P3Se3O2 (I4/mmm)

This crystal was modelled from Bi3Se3O2 (I4/mmm; itself a constructed crystal) by replacing Bi by P.

r2SCAN+D3(BJ): meta-GGA DFT (VASP), gave the structure
rev-vdW-DF2: plane-wave DFT (VASP), relaxed for itself

Computing times, on virtual CPUs of a shared Intel Xeon server
Method | k-points | One run
r2SCAN+D3(BJ) (VASP) | 9×9×9 | 4.3 min on 8 CPUs
rev-vdW-DF2 (VASP) | 9×9×9 | 2.7 min on 16 CPUs
One run is the wall time to compute the 16-atom cell from scratch, at fixed geometry with those k-points, plus any analysis of its bands, orbitals and charges, which differs between methods.

A machine-learned potential finds that this structure, once disturbed, distorts and gains at least 352 meV per atom. The formation energy's elemental references include orthorhombic P. The density of states is a broadened average over interpolated bands, and can be 20% or more from the value at the Fermi level itself.

Property | r2SCAN+D3(BJ) | rev-vdW-DF2
Formation energy (eV/atom) | −0.070 | −0.184
Volume per atom (Å³) | 16.00 | 16.33
Density of states within 0.4 eV of E_F (states/eV per atom) | 0.14 | 0.16

It has no band gap in r2SCAN+D3(BJ), and the states at the Fermi level are mainly Se p and P p.

The crystal is tetragonal, I4/mmm (No. 139), with a = 3.526 Å, c = 41.179 Å. Its sites are O 8g (0, 1/2, 0.0872); Se 4e (0, 0, 0.1470), 4e (0, 0, 0.2874), 4e (0, 0, 0.4718); P 4e (0, 0, 0.0611), 4e (0, 0, 0.2013), 4e (0, 0, 0.3875).